Relaxed point defects in Cu2CdSiS4 (Pmn21)

Each is one defect in a periodic cell, named by the atoms that it adds and removes. Nearby atoms may have rearranged, and its site needn't be the most stable one. Unless it was free, the lattice is the bulk crystal's, which may come from another functional.

One interstitial Na atom (Cd20Cu40NaS80Si20, atomic moments summing to 0.6 μB), relaxed in r2SCAN:
161
Lattice="15.2221 0 0 7.611 -6.4396 -12.4781 7.611 12.8792 -6.2391" pbc="T T T"
S 15.221 4.569 -16.619
S 22.831 4.644 -16.584
S 24.949 7.459 -16.451
S 17.31 7.473 -16.425
S 20.719 7.459 -16.449
S 28.356 7.473 -16.424
S 19.017 4.118 -16.194
S 26.645 4.118 -16.193
Cd 22.834 2.277 -15.672
Si 19.016 2.046 -15.634
Si 26.65 2.046 -15.634
Cd 15.224 2.237 -15.618
Cu 13.307 5.313 -15.593
Cu 17.134 5.316 -15.593
Cu 20.89 5.319 -15.586
Cu 24.773 5.322 -15.586
S 11.427 1.875 -13.5
S 19.019 1.876 -13.499
S 19.028 8.307 -13.507
S 26.641 8.308 -13.507
S 13.527 -1.029 -13.328
S 16.92 -1.03 -13.327
S 21.134 -1.032 -13.318
S 24.534 -1.033 -13.317
S 13.533 5.437 -13.314
S 16.912 5.436 -13.314
S 21.133 5.42 -13.316
S 24.536 5.419 -13.315
S 15.221 -4.137 -13.091
S 22.832 -4.138 -13.065
S 15.222 2.324 -13.07
S 22.832 2.316 -13.111
S 22.833 8.749 -13.079
S 15.222 8.842 -12.979
Cu 9.496 -5.323 -12.464
Cu 13.329 -5.326 -12.491
Cu 17.114 -5.324 -12.493
Cu 20.946 -5.324 -12.461
Cd 11.424 -2.24 -12.51
Cd 19.024 -2.24 -12.51
Si 15.223 -2.067 -12.531
Si 22.834 -2.066 -12.524
Cu 9.497 1.133 -12.507
Cu 13.339 1.123 -12.484
Cu 17.105 1.123 -12.486
Cu 20.948 1.131 -12.504
Cd 11.424 4.218 -12.526
Cd 19.022 4.22 -12.526
Si 15.222 4.396 -12.521
Si 22.834 4.38 -12.532
Cu 13.338 7.593 -12.458
Cu 17.106 7.595 -12.463
Cu 20.942 7.571 -12.477
Cu 24.725 7.573 -12.479
S 7.61 -1.898 -10.393
S 15.221 -1.892 -10.393
S 15.221 4.54 -10.366
S 22.833 4.54 -10.394
S 9.709 1.017 -10.233
S 13.118 1.013 -10.21
S 17.327 1.012 -10.211
S 20.736 1.016 -10.232
S 13.1 7.433 -10.193
S 17.354 7.425 -10.198
S 9.688 7.463 -10.202
S 20.762 7.463 -10.2
S 11.429 -2.324 -9.975
S 19.01 -2.324 -9.974
S 11.346 4.092 -9.982
S 19.096 4.09 -9.982
S 11.418 10.533 -9.964
S 19.024 10.53 -9.967
Cd 15.248 9.373 -9.454
Si 11.415 -4.39 -9.404
Si 19.031 -4.391 -9.403
Cd 15.224 -4.227 -9.384
Cu 9.541 -1.14 -9.438
Cu 13.313 -1.142 -9.365
Cu 17.128 -1.139 -9.363
Cu 20.901 -1.144 -9.439
Si 11.406 2.027 -9.419
Si 19.039 2.025 -9.418
Cd 7.612 2.214 -9.38
Cd 15.223 2.191 -9.37
Cu 13.188 5.217 -9.417
Cu 17.255 5.212 -9.413
Cu 9.497 5.32 -9.357
Cu 20.945 5.317 -9.357
Si 11.417 8.445 -9.41
Si 19.034 8.443 -9.413
Cd 22.838 8.69 -9.368
Cd 7.612 -4.205 -9.291
Na 15.227 6.801 -8.528
S 11.44 1.866 -7.282
S 19.005 1.865 -7.28
S 11.41 8.291 -7.266
S 19.035 8.29 -7.269
S 5.872 -0.982 -7.188
S 9.349 -0.98 -7.187
S 13.516 -1.045 -7.088
S 16.929 -1.045 -7.085
S 13.493 5.347 -7.068
S 16.955 5.344 -7.065
S 9.301 5.421 -7.085
S 21.146 5.423 -7.085
S 9.314 11.845 -7.08
S 13.524 11.829 -7.08
S 16.921 11.829 -7.077
S 21.13 11.846 -7.08
S 7.61 2.308 -6.836
S 15.22 2.282 -6.826
S 7.61 8.752 -6.823
S 15.222 8.739 -6.648
Si 7.61 -1.909 -6.372
Cd 11.39 -2.237 -6.272
Cd 19.055 -2.237 -6.268
Si 15.222 -2.06 -6.283
Si 15.222 4.34 -6.259
Si 7.612 4.378 -6.279
Cd 11.415 10.625 -6.264
Cd 19.03 10.625 -6.264
Si 7.611 10.823 -6.277
Cu 5.695 1.144 -6.243
Cu 9.527 1.148 -6.246
Cu 13.332 1.098 -6.235
Cu 17.111 1.102 -6.238
Cd 11.335 4.161 -6.233
Cd 19.115 4.16 -6.232
Cu 13.29 7.533 -6.21
Cu 17.154 7.536 -6.212
Cu 9.498 7.572 -6.237
Cu 20.945 7.571 -6.234
Si 15.222 10.823 -6.225
S 7.607 -1.239 -4.369
S 15.22 -1.862 -4.15
S 7.609 4.547 -4.144
S 15.221 4.553 -4.138
S 13.134 1.021 -3.959
S 17.309 1.022 -3.961
S 5.453 1.056 -3.96
S 9.769 1.054 -3.961
S 5.516 7.461 -3.959
S 9.707 7.46 -3.96
S 13.108 7.459 -3.937
S 17.336 7.459 -3.938
S 3.783 4.145 -3.703
S 11.435 4.144 -3.704
Si 3.771 2.07 -3.153
Si 11.451 2.07 -3.154
Cd 7.612 2.194 -3.167
Cu 5.683 -1.182 -3.122
Cu 9.539 -1.187 -3.123
Cu 13.294 -1.146 -3.122
Cu 17.145 -1.142 -3.122
Cd 15.223 2.217 -3.119
Cu 5.698 5.304 -3.125
Cu 9.521 5.307 -3.126
Cu 13.319 5.311 -3.109
Cu 17.123 5.314 -3.108
S 3.793 1.868 -1.02
S 11.43 1.868 -1.02

One interstitial Zn atom (Cd8Cu16S32Si8Zn, charge +2), relaxed in r2SCAN:
65
Lattice="7.611 6.4396 -6.2391 7.611 -6.4396 -6.2391 -7.611 6.4396 -6.2391" pbc="T T T"
S 7.612 4.629 -16.715
S 5.457 7.453 -16.529
Cu 5.675 5.314 -15.673
S 11.421 1.874 -13.563
S 3.805 8.317 -13.578
S 3.781 1.901 -13.518
S 5.919 5.417 -13.397
S 1.689 5.457 -13.384
S 7.608 2.321 -13.135
Cd 3.805 4.254 -12.616
Si 7.602 4.387 -12.572
Cu 1.88 7.611 -12.576
Cu 1.851 1.18 -12.546
Cu 5.712 1.174 -12.538
Cu 9.527 1.206 -12.518
Cu 13.341 1.171 -12.544
Cu 5.683 7.533 -12.544
S 7.549 -1.81 -10.453
S -0.057 4.575 -10.435
S 7.605 4.596 -10.445
S 2.06 1.058 -10.277
S 5.488 1.068 -10.271
S 9.686 1.057 -10.265
S 5.492 7.499 -10.277
S 2.073 7.551 -10.286
S -2.143 7.523 -10.241
S 3.785 -2.295 -9.998
S 3.813 4.156 -10.03
S 11.346 -2.296 -9.939
Si 3.775 2.052 -9.515
Si 11.393 2.07 -9.472
Cd -0.085 2.189 -9.473
Cd 7.602 2.275 -9.453
Zn 1.881 5.379 -9.454
Cu 5.694 5.361 -9.459
Cu 1.904 -1.093 -9.424
Cu 5.653 -1.073 -9.397
Cu 9.46 -1.069 -9.434
Cu -1.972 5.357 -9.424
Si 3.82 8.529 -9.443
Cd -0.054 8.772 -9.42
S 3.76 1.772 -7.37
S 1.686 -1.042 -7.152
S -5.817 5.467 -7.158
S -1.803 5.475 -7.158
S 6.029 5.504 -7.21
S 5.897 -0.946 -7.123
S 1.65 5.439 -7.105
Cu 2.239 3.322 -6.97
S 7.588 -4.057 -6.907
S -0.068 2.385 -6.911
S 7.625 2.391 -6.908
Si 7.598 -1.997 -6.367
Si 7.718 4.475 -6.379
Cd 3.809 -2.227 -6.334
Cu 5.74 1.241 -6.256
Cd -3.815 4.173 -6.289
Si -0.134 4.476 -6.341
Cu 1.773 1.027 -6.225
Cd 4.634 3.884 -5.995
S 2.063 1.046 -3.978
S 3.796 -2.309 -3.799
Cu 1.922 -1.121 -3.192
Si 3.754 2.071 -3.161
Cd -0.033 2.297 -3.209

One interstitial Zn atom (Cd8Cu16S32Si8Zn), relaxed in r2SCAN:
65
Lattice="7.611 6.4396 -6.2391 7.611 -6.4396 -6.2391 -7.611 6.4396 -6.2391" pbc="T T T"
S 7.631 4.614 -16.641
S 5.513 7.469 -16.428
Cu 5.722 5.316 -15.597
S 3.806 1.936 -13.518
S 3.807 8.269 -13.511
S 11.417 1.794 -13.404
S 1.693 5.437 -13.326
S 5.92 5.435 -13.327
S 7.646 2.349 -13.097
Cu 9.476 1.105 -12.453
Cu 13.358 1.102 -12.452
Cu 1.819 1.172 -12.537
Cu 5.791 1.158 -12.542
Cd 3.805 4.263 -12.5
Si 7.619 4.413 -12.534
Cu 1.89 7.587 -12.442
Cu 5.722 7.582 -12.441
Zn 3.791 -0.087 -11.519
S 7.592 -1.827 -10.401
S 0.009 4.616 -10.412
S 7.604 4.614 -10.411
S 9.704 1.031 -10.19
S -2.104 7.501 -10.208
S 2.103 7.452 -10.167
S 5.508 7.452 -10.166
S 2.057 1.138 -10.146
S 5.546 1.13 -10.15
S 3.806 4.168 -9.952
S 3.805 -2.438 -9.875
S 11.416 -2.286 -9.926
Cu 1.974 -1.1 -9.397
Cu 5.637 -1.105 -9.397
Cu 9.501 -1.12 -9.357
Si 11.414 2.043 -9.41
Cu -1.933 5.322 -9.434
Cd 0.013 8.718 -9.409
Si 3.805 2.138 -9.34
Cd -0.107 2.349 -9.319
Cd 7.703 2.343 -9.322
Cu 1.912 5.318 -9.339
Cu 5.699 5.315 -9.34
Si 3.806 8.421 -9.291
S 3.807 1.867 -7.237
S -6.09 5.457 -7.209
S -1.524 5.451 -7.207
S 1.713 -1.016 -7.1
S 5.894 -1.015 -7.099
S 1.784 5.398 -7.066
S 5.823 5.396 -7.066
S 7.572 -4.088 -6.858
S -0.002 2.331 -6.8
S 7.613 2.336 -6.801
Cd -3.805 4.143 -6.383
Cd 3.804 -2.268 -6.304
Si 7.602 -2.023 -6.297
Si 0.059 4.418 -6.306
Si 7.552 4.422 -6.307
Cu 1.878 1.13 -6.246
Cu 5.735 1.13 -6.244
Cd 3.803 4.181 -6.201
S 2.105 1.061 -3.971
S 3.805 -2.328 -3.738
Cu 1.933 -1.115 -3.195
Si 3.805 2.084 -3.184
Cd -0.013 2.276 -3.171

One interstitial Zn atom (Cd20Cu40S80Si20Zn, charge +1, atomic moments summing to 0.7 μB), relaxed in r2SCAN:
161
Lattice="15.2221 0 0 7.611 -6.4396 -12.4781 7.611 12.8792 -6.2391" pbc="T T T"
S 15.213 4.568 -16.625
S 22.84 4.567 -16.623
S 17.331 7.473 -16.45
S 20.725 7.473 -16.448
S 24.94 7.466 -16.448
S 28.338 7.465 -16.447
S 19.026 4.108 -16.192
S 26.636 4.126 -16.174
Si 19.028 2.021 -15.679
Si 26.639 2.048 -15.64
Cd 15.225 2.232 -15.622
Cd 22.833 2.23 -15.622
Cu 13.3 5.316 -15.602
Cu 17.141 5.313 -15.642
Cu 20.912 5.311 -15.643
Cu 24.751 5.32 -15.6
S 19.029 1.752 -13.544
S 11.414 1.855 -13.507
S 26.642 8.326 -13.513
S 19.026 8.395 -13.518
S 16.869 5.407 -13.377
S 21.188 5.412 -13.381
S 13.524 -1.026 -13.333
S 16.918 -1.038 -13.331
S 21.14 -1.039 -13.333
S 24.533 -1.028 -13.333
S 13.489 5.411 -13.325
S 24.57 5.412 -13.323
S 15.219 -4.131 -13.079
S 22.838 -4.132 -13.079
S 15.217 2.313 -13.078
S 22.835 2.316 -13.079
S 15.199 8.761 -13.084
S 22.853 8.759 -13.082
Cd 19.034 4.031 -12.627
Cu 9.507 -5.312 -12.491
Cu 13.331 -5.314 -12.487
Cu 17.116 -5.3 -12.486
Cu 20.943 -5.304 -12.483
Cd 11.419 -2.226 -12.523
Cd 19.03 -2.24 -12.511
Si 15.217 -2.06 -12.53
Si 22.84 -2.061 -12.531
Cu 9.496 1.121 -12.485
Cu 13.329 1.12 -12.483
Cu 17.094 1.111 -12.475
Cu 20.963 1.108 -12.473
Cd 11.419 4.175 -12.49
Si 15.188 4.388 -12.539
Si 22.867 4.391 -12.54
Cu 13.321 7.561 -12.491
Cu 17.07 7.591 -12.521
Cu 20.977 7.592 -12.516
Cu 24.739 7.565 -12.495
Zn 19.019 6.394 -11.473
S 7.619 -1.878 -10.394
S 15.213 -1.878 -10.393
S 15.236 4.588 -10.403
S 22.814 4.587 -10.404
S 9.713 1.037 -10.21
S 13.119 1.037 -10.208
S 17.318 1.005 -10.196
S 20.738 1.005 -10.195
S 9.727 7.449 -10.221
S 13.103 7.449 -10.219
S 17.299 7.568 -10.138
S 20.753 7.568 -10.137
S 11.416 -2.295 -9.973
S 19.027 -2.314 -9.966
S 11.412 4.128 -9.953
S 19.027 4.054 -9.968
S 11.414 10.564 -9.963
S 19.026 10.639 -9.936
Si 11.417 -4.364 -9.442
Si 19.029 -4.383 -9.411
Cd 7.603 -4.205 -9.4
Cd 15.232 -4.206 -9.399
Cu 20.925 -1.151 -9.367
Cu 9.525 -1.115 -9.376
Cu 13.308 -1.117 -9.372
Cu 17.13 -1.147 -9.368
Si 19.028 1.983 -9.363
Si 11.416 2.056 -9.404
Cd 7.612 2.249 -9.392
Cd 15.223 2.249 -9.392
Cu 9.512 5.299 -9.37
Cu 13.312 5.296 -9.372
Cu 17.174 5.324 -9.389
Cu 20.879 5.324 -9.388
Si 11.415 8.491 -9.409
Si 19.027 8.609 -9.318
Cd 15.071 8.771 -9.338
Cd 22.982 8.768 -9.337
S 11.416 1.873 -7.269
S 11.417 8.306 -7.275
S 19.029 1.826 -7.233
S 19.027 8.354 -7.216
S 5.914 -1.025 -7.093
S 9.303 -1.008 -7.099
S 13.531 -1.006 -7.097
S 16.92 -1.026 -7.093
S 9.309 5.408 -7.096
S 13.526 5.409 -7.098
S 16.938 5.415 -7.097
S 21.119 5.417 -7.098
S 9.315 11.848 -7.081
S 13.52 11.848 -7.082
S 16.92 11.863 -7.081
S 21.137 11.863 -7.083
S 7.601 2.32 -6.849
S 15.232 2.32 -6.849
S 7.606 8.753 -6.823
S 15.226 8.754 -6.824
Cd 19.028 -2.224 -6.268
Cd 11.417 -2.144 -6.252
Si 7.611 -2.04 -6.293
Si 15.222 -2.041 -6.293
Cu 9.495 1.146 -6.253
Cu 13.337 1.149 -6.252
Cd 11.419 4.207 -6.266
Cd 19.03 4.184 -6.271
Si 7.604 4.391 -6.296
Si 15.229 4.391 -6.297
Cu 9.5 7.556 -6.259
Cu 13.333 7.555 -6.256
Cd 11.418 10.638 -6.266
Si 7.61 10.833 -6.278
Si 15.225 10.833 -6.277
Cu 5.734 1.118 -6.228
Cu 17.101 1.118 -6.231
Cu 17.105 7.559 -6.235
Cu 20.947 7.559 -6.232
Cd 19.029 10.706 -6.219
S 7.621 -1.834 -4.159
S 15.209 -1.836 -4.159
S 7.6 4.574 -4.163
S 15.229 4.575 -4.163
S 5.511 1.027 -3.956
S 17.323 1.028 -3.958
S 9.712 1.052 -3.977
S 13.122 1.053 -3.976
S 5.508 7.465 -3.961
S 9.707 7.453 -3.986
S 13.127 7.453 -3.985
S 17.326 7.464 -3.964
S 3.803 4.124 -3.727
S 11.413 4.136 -3.722
Si 3.806 2.054 -3.165
Si 11.417 2.066 -3.171
Cu 5.691 -1.126 -3.121
Cu 9.513 -1.081 -3.112
Cu 13.317 -1.083 -3.114
Cu 17.137 -1.123 -3.122
Cd 7.61 2.251 -3.141
Cd 15.227 2.252 -3.142
Cu 5.69 5.307 -3.129
Cu 9.514 5.304 -3.132
Cu 13.312 5.3 -3.132
Cu 17.139 5.311 -3.129
S 3.808 1.875 -1.03
S 11.419 1.868 -1.038

One interstitial P atom (Cd8Cu16PS32Si8, charge -3), loosely relaxed in r2SCAN:
65
Lattice="7.611 6.4396 -6.2391 7.611 -6.4396 -6.2391 -7.611 6.4396 -6.2391" pbc="T T T"
S 7.533 4.407 -16.594
S 5.369 7.397 -16.367
Cu 5.644 5.231 -15.557
S 3.778 1.943 -13.551
S 11.415 1.751 -13.438
S 1.62 5.442 -13.378
S 3.769 8.524 -13.423
S 5.788 5.33 -13.283
S 7.629 2.33 -13.148
Si 7.57 4.396 -12.576
Cu 5.718 1.196 -12.541
Cu 1.931 7.543 -12.466
Cu 5.625 7.508 -12.528
Cu 9.464 1.132 -12.408
Cu 13.35 1.148 -12.38
Cd 3.543 4.18 -12.108
Cu 1.822 1.943 -11.989
S 2.694 0.248 -10.71
S -0.301 4.914 -10.557
S 7.859 4.539 -10.473
S 7.613 -1.843 -10.436
S 5.621 1.025 -10.256
S 2.198 7.234 -10.171
S -2.199 7.514 -10.231
S 5.611 7.474 -10.22
S 11.369 -2.283 -10.11
S 9.642 1.063 -10.136
P 1.944 3.148 -10.053
S 3.774 -2.539 -9.817
S 4.612 4.17 -9.758
Si 3.71 1.932 -9.583
Cu 5.654 -1.165 -9.527
Cd -0.184 2.182 -9.476
Cd 0.061 8.46 -9.457
Cu 1.774 -1.247 -9.353
Cu 9.528 -1.128 -9.379
Si 11.332 2.062 -9.317
Cd 7.521 2.305 -9.328
Cu -2.122 5.359 -9.336
Si 3.859 8.304 -9.347
Cu 2.584 5.112 -9.175
Cu 6.273 5.559 -9.212
S 3.749 1.738 -7.367
S 5.765 -0.99 -7.265
S -6.007 5.312 -7.211
S 1.635 -0.991 -7.143
S -1.715 5.444 -7.114
S 1.686 5.445 -7.061
S 5.954 5.448 -6.967
S 7.515 -4.018 -6.845
S -0.093 2.327 -6.825
S 7.562 2.258 -6.787
Cd 3.814 4.094 -6.52
Cd 3.739 -2.269 -6.376
Si 7.437 -1.912 -6.33
Cu 5.622 1.11 -6.276
Cu 1.827 1.177 -6.292
Si 7.622 4.332 -6.27
Si -0.02 4.384 -6.33
Cd -3.889 4.646 -6.019
S 2.078 1.093 -3.998
S 3.794 -2.372 -3.813
Cu 2.064 -1.048 -3.185
Si 3.767 2.145 -3.173
Cd 0.025 2.315 -3.117

One interstitial P atom (Cd8Cu16PS32Si8, charge -1), loosely relaxed in r2SCAN:
65
Lattice="7.611 6.4396 -6.2391 7.611 -6.4396 -6.2391 -7.611 6.4396 -6.2391" pbc="T T T"
S 7.635 4.604 -16.633
S 5.495 7.43 -16.503
Cu 5.678 5.275 -15.688
S 11.436 1.903 -13.5
S 3.747 1.971 -13.457
S 3.651 8.188 -13.522
S 5.921 5.254 -13.42
S 1.688 5.421 -13.345
S 7.644 2.334 -13.018
Cu 1.834 1.073 -12.529
Cu 13.381 1.137 -12.538
Cu 9.548 1.197 -12.484
Si 7.671 4.396 -12.526
Cu 1.751 7.555 -12.474
Si 0.067 10.831 -12.52
Cu 5.659 1.421 -12.39
Cd 3.784 4.274 -12.443
Cu 5.417 7.22 -12.402
S -0.003 4.546 -10.464
S 7.607 -1.698 -10.425
S 7.65 4.638 -10.391
S 2.076 1.055 -10.216
S 5.482 1.087 -10.165
S 9.699 1.05 -10.23
S -2.011 7.543 -10.204
S 2.006 7.52 -10.199
S 5.352 7.415 -10.139
S 3.829 -2.334 -10.041
S 11.387 -2.341 -9.968
S 3.774 4.153 -9.916
Cu 1.976 -1.136 -9.437
Cu 5.667 -1.103 -9.373
Cu 9.536 -1.096 -9.37
Si 11.424 1.986 -9.4
Si 3.766 2.081 -9.39
Cd 7.623 2.298 -9.395
Cu -1.869 5.377 -9.388
Cu 1.861 5.36 -9.401
Si 3.728 8.502 -9.391
Cd -0.005 2.239 -9.339
Cu 5.708 5.29 -9.349
Si -3.728 8.483 -9.348
Cd 0 8.764 -9.301
S 3.819 1.938 -7.253
S 1.813 -1.204 -7.16
S 5.906 -1.01 -7.109
S 5.976 5.414 -7.091
S 1.772 5.516 -7.117
S -1.685 5.845 -7.148
S 7.614 -4.112 -7.012
P -0.796 2.843 -7.045
S -5.775 5.312 -7.001
S 7.56 2.339 -6.862
Si 7.609 -2.073 -6.351
Cd -3.386 4.066 -6.348
Cd 3.832 4.265 -6.255
Si -0.047 4.735 -6.334
Cd 3.897 -2.269 -6.171
Cu 5.705 1.129 -6.245
Cu 2.306 0.784 -6.122
S 0.175 1.416 -5.907
S 2.31 0.877 -3.83
S 3.881 -2.366 -3.651
Cd 0.035 2.26 -3.423
Cu 1.97 -1.247 -3.016

One interstitial P atom (Cd8Cu16PS32Si8, charge +1), loosely relaxed in r2SCAN:
65
Lattice="7.611 6.4396 -6.2391 7.611 -6.4396 -6.2391 -7.611 6.4396 -6.2391" pbc="T T T"
S 7.617 4.631 -16.599
S 5.368 7.387 -16.487
Cu 5.657 5.253 -15.588
S 3.803 1.815 -13.549
S 11.523 1.974 -13.492
S 3.756 8.37 -13.455
S 5.807 5.224 -13.314
S 1.741 5.447 -13.288
S 7.624 2.326 -13.048
Cu 1.888 1.126 -12.507
Cu 5.723 1.131 -12.492
Cu 13.401 1.129 -12.507
Si 7.579 4.37 -12.492
Si 0.025 10.855 -12.494
Cu 9.61 1.447 -12.364
Cd 3.709 4.075 -12.423
Cu 5.468 7.367 -12.403
Cu 1.875 7.578 -12.429
S 0.009 4.549 -10.384
S 7.608 4.632 -10.376
S 7.644 -1.807 -10.316
S 2.215 0.941 -10.237
S 5.542 1.085 -10.201
S -2.081 7.489 -10.182
S 2.099 7.504 -10.159
S 5.494 7.463 -10.165
S 9.672 1.116 -10.129
S 3.849 -2.294 -9.957
S 11.377 -2.323 -9.981
Cd -0.023 2.059 -9.882
S 3.756 4.133 -9.886
Cu 5.709 -1.06 -9.359
Si 3.826 2.058 -9.383
Si 11.4 2.084 -9.356
Cu 5.674 5.296 -9.355
Si 3.81 8.532 -9.378
Cd 0.002 8.742 -9.355
Cu 1.951 -1.176 -9.326
Cu 9.553 -1.058 -9.319
Cd 7.586 2.328 -9.32
Cu -1.861 5.357 -9.337
Cu 1.842 5.366 -9.222
P 0.969 3.025 -7.354
S -0.294 1.422 -7.267
S 3.902 1.842 -7.225
S 1.747 -1.128 -7.06
S 5.938 -0.998 -7.091
S -5.889 5.415 -7.087
S -1.615 5.432 -7.068
S 5.948 5.426 -7.09
S 1.861 5.801 -6.972
S 7.648 -4.074 -6.877
S 7.622 2.35 -6.792
Cu 1.834 1.1 -6.42
Si 7.638 -2.003 -6.291
Cd 3.838 4.262 -6.277
Cd 3.891 -2.201 -6.163
Cu 5.785 1.117 -6.2
Cd -3.754 4.267 -6.244
Si 0.188 4.711 -6.188
S 2.101 1.035 -4.051
S 3.848 -2.284 -3.642
Si 3.796 2.055 -3.198
Cd 0.009 2.24 -3.203
Cu 1.926 -1.097 -3.132

One interstitial P atom (Cd8Cu16PS32Si8, charge -2, atomic moments summing to 0.7 μB), loosely relaxed in r2SCAN:
65
Lattice="7.611 6.4396 -6.2391 7.611 -6.4396 -6.2391 -7.611 6.4396 -6.2391" pbc="T T T"
S 7.548 4.464 -16.598
S 5.404 7.416 -16.381
Cu 5.651 5.253 -15.561
S 3.796 1.921 -13.538
S 11.413 1.766 -13.439
S 1.677 5.446 -13.373
S 3.769 8.502 -13.45
S 5.821 5.342 -13.292
S 7.63 2.32 -13.134
Si 7.587 4.385 -12.56
Cu 9.464 1.067 -12.463
Cu 5.732 1.184 -12.501
Cu 5.595 7.491 -12.496
Cu 1.914 7.572 -12.484
Cu 13.348 1.146 -12.398
Cd 3.628 4.177 -12.214
Cu 1.867 1.753 -12.141
S 2.743 0.23 -10.677
S -0.15 5.027 -10.503
S 7.627 -1.821 -10.407
S 7.809 4.564 -10.448
S 5.646 1.088 -10.215
S 9.67 1.063 -10.174
P 1.88 2.933 -10.198
S 2.191 7.353 -10.195
S -2.187 7.505 -10.218
S 5.607 7.455 -10.195
S 11.382 -2.288 -10.076
S 3.842 -2.499 -9.821
S 4.386 4.222 -9.784
Si 3.72 1.949 -9.556
Cu 5.692 -1.096 -9.466
Cu 2.175 5.078 -9.493
Cu 9.546 -1.11 -9.381
Cd 0.037 8.535 -9.442
Cu 1.819 -1.286 -9.333
Si 11.355 2.065 -9.349
Cd -0.244 2.237 -9.298
Cd 7.595 2.313 -9.317
Cu -2.026 5.313 -9.32
Si 3.883 8.348 -9.34
Cu 6.135 5.467 -9.235
S 3.737 1.767 -7.363
S 5.815 -0.978 -7.193
S -6.017 5.359 -7.207
S 1.657 -1.009 -7.125
S -1.726 5.437 -7.078
S 1.661 5.38 -7.14
S 5.921 5.435 -6.979
S 7.511 -3.997 -6.832
S 7.562 2.279 -6.783
S -0.106 2.311 -6.741
Cd 3.767 -2.266 -6.362
Cd 3.788 4.102 -6.441
Si 7.515 -1.893 -6.301
Cu 5.616 1.137 -6.263
Cu 1.835 1.155 -6.28
Si -0.031 4.388 -6.292
Si 7.612 4.355 -6.272
Cd -3.912 4.54 -6.062
S 2.073 1.089 -3.982
S 3.83 -2.351 -3.803
Cu 2.057 -1.071 -3.186
Si 3.769 2.126 -3.171
Cd 0.013 2.322 -3.114

One interstitial P atom (Cd8Cu16PS32Si8, atomic moments summing to 0.7 μB), loosely relaxed in r2SCAN:
65
Lattice="7.611 6.4396 -6.2391 7.611 -6.4396 -6.2391 -7.611 6.4396 -6.2391" pbc="T T T"
S 7.608 4.617 -16.633
S 5.474 7.426 -16.507
Cu 5.67 5.29 -15.638
S 11.396 1.834 -13.514
S 3.69 8.296 -13.505
S 3.778 1.978 -13.447
S 1.698 5.43 -13.352
S 5.912 5.378 -13.372
S 7.588 2.336 -13.031
Cu 1.85 1.138 -12.529
Cu 9.485 1.171 -12.474
Cu 13.358 1.151 -12.542
Cd 3.799 4.284 -12.452
Si 7.637 4.4 -12.526
Cu 1.789 7.562 -12.482
Cu 5.602 7.571 -12.498
Cu 5.661 1.318 -12.395
S 7.586 -1.756 -10.404
S -0.003 4.554 -10.447
S 7.627 4.636 -10.395
S 2.148 0.998 -10.242
S 9.701 1.049 -10.209
S 5.513 1.076 -10.155
S 5.4 7.444 -10.175
S -1.98 7.535 -10.191
S 2.038 7.496 -10.213
S 3.83 -2.338 -9.998
S 11.399 -2.338 -9.966
S 3.776 4.145 -9.921
Cd 0.042 2.177 -9.538
Cu 1.951 -1.167 -9.422
Cu 5.67 -1.101 -9.358
Cu 9.532 -1.11 -9.377
Si 11.427 2.018 -9.413
Si 3.796 2.075 -9.395
Cd 7.627 2.306 -9.382
Cu 1.867 5.346 -9.384
Cu 5.695 5.312 -9.363
Cu -1.871 5.371 -9.378
Si 3.746 8.485 -9.4
Si -3.683 8.496 -9.336
Cd 0.047 8.769 -9.317
S 3.815 1.952 -7.252
S 1.816 -1.25 -7.154
P -0.536 2.7 -7.155
S 5.902 -1.005 -7.099
S -5.905 5.398 -7.059
S 5.904 5.417 -7.093
S 1.669 5.491 -7.109
S -1.8 5.688 -7.104
S 7.605 -4.094 -6.971
S 7.569 2.347 -6.849
Si 7.612 -2.042 -6.339
Cd -3.746 4.22 -6.299
Cd 3.761 4.281 -6.253
Si 7.599 4.402 -6.28
Si -0.12 4.666 -6.295
Cd 3.927 -2.336 -6.209
Cu 5.696 1.132 -6.237
Cu 2.437 0.67 -6.064
S 0.313 1.381 -5.867
S 2.345 0.877 -3.793
S 3.873 -2.35 -3.684
Cd 0.068 2.242 -3.34
Cu 1.956 -1.265 -3.059

One interstitial N atom (Cd8Cu16NS32Si8, charge -3), loosely relaxed in r2SCAN:
65
Lattice="7.611 6.4396 -6.2391 7.611 -6.4396 -6.2391 -7.611 6.4396 -6.2391" pbc="T T T"
S 7.648 4.603 -16.571
S 5.636 7.562 -16.396
Si 3.901 8.531 -15.636
Cu 5.76 5.405 -15.515
S 3.881 1.751 -13.546
S 11.27 1.839 -13.48
S 3.869 8.438 -13.493
S 1.658 5.497 -13.388
S 5.819 5.307 -13.234
S 7.612 2.347 -13.047
Cu 0.909 1.24 -12.872
Cu 5.79 7.516 -12.603
Si 7.573 4.418 -12.491
Cu 2.007 7.558 -12.476
Cu 9.415 1.093 -12.447
Cu 13.262 1.078 -12.431
Cu 5.768 1.158 -12.417
Si 0.166 4.137 -12.43
Cd 3.169 3.771 -12.234
N 1.169 2.854 -11.859
S 7.641 -1.944 -10.425
S 7.654 4.592 -10.341
S -0.088 4.986 -10.34
S 5.513 7.381 -10.295
S 9.806 1.043 -10.191
S 2.202 7.449 -10.199
S -1.991 7.574 -10.158
S 5.7 1.049 -10.12
S 2.407 0.797 -10.04
S 3.928 -2.36 -9.916
S 11.462 -2.257 -9.9
Cd 0.418 2.477 -9.788
S 3.876 4.04 -9.805
Cu 9.514 -1.123 -9.376
Si 3.905 8.452 -9.371
Si -3.678 8.556 -9.357
Si 3.94 1.952 -9.272
Cd 7.757 2.272 -9.309
Cu 1.924 5.209 -9.331
Cu 5.736 5.294 -9.327
Cu -2.006 5.388 -9.278
Cd 0.153 8.678 -9.35
Cu 2.007 -1.289 -9.238
Cu 5.807 -1.11 -9.234
S 6.734 -3.849 -7.501
S 3.918 1.861 -7.135
S 1.695 5.4 -7.06
S -6.016 5.607 -7.064
S 1.718 -1.069 -7.005
S 6.007 -0.923 -6.97
S 0.031 2.329 -7.03
S -1.713 5.426 -7.021
S 5.846 5.378 -7.031
S 7.729 2.4 -6.779
Cd 3.973 -2.212 -6.333
Cu 1.882 1.149 -6.313
Si -0.006 4.341 -6.31
Cu 5.865 1.171 -6.17
Cd 3.755 4.174 -6.182
Cd -3.902 4.355 -6.212
Si 7.596 4.453 -6.233
S 2.309 1.009 -4.051
S 3.811 -2.292 -3.737
Cd 0.157 2.05 -3.398
Cu 1.955 -1.094 -3.08
